Relaxed crystal structures

CaRu4B4 (P42/n), relaxed in r2SCAN:
{"group": "P4_2/n", "origin": 2, "cell": {"a": 7.392, "c": 4.057}, "sites": [["Ca", "2a", 0.25, 0.25, 0.25], ["Ru", "8g", 0.1084, 0.6374, 0.1367], ["B", "8g", 0.0486, 0.9195, 0.1378]]}

CaRu4B4 (I41/acd), relaxed in r2SCAN:
{"group": "I4_1/acd", "origin": 2, "cell": {"a": 7.402, "c": 15.129}, "sites": [["Ca", "8b", 0, 0.25, 0.125], ["Ru", "32g", 0.1158, 0.0986, 0.9363], ["B", "32g", 0.8329, 0.1115, 0.9557]]}
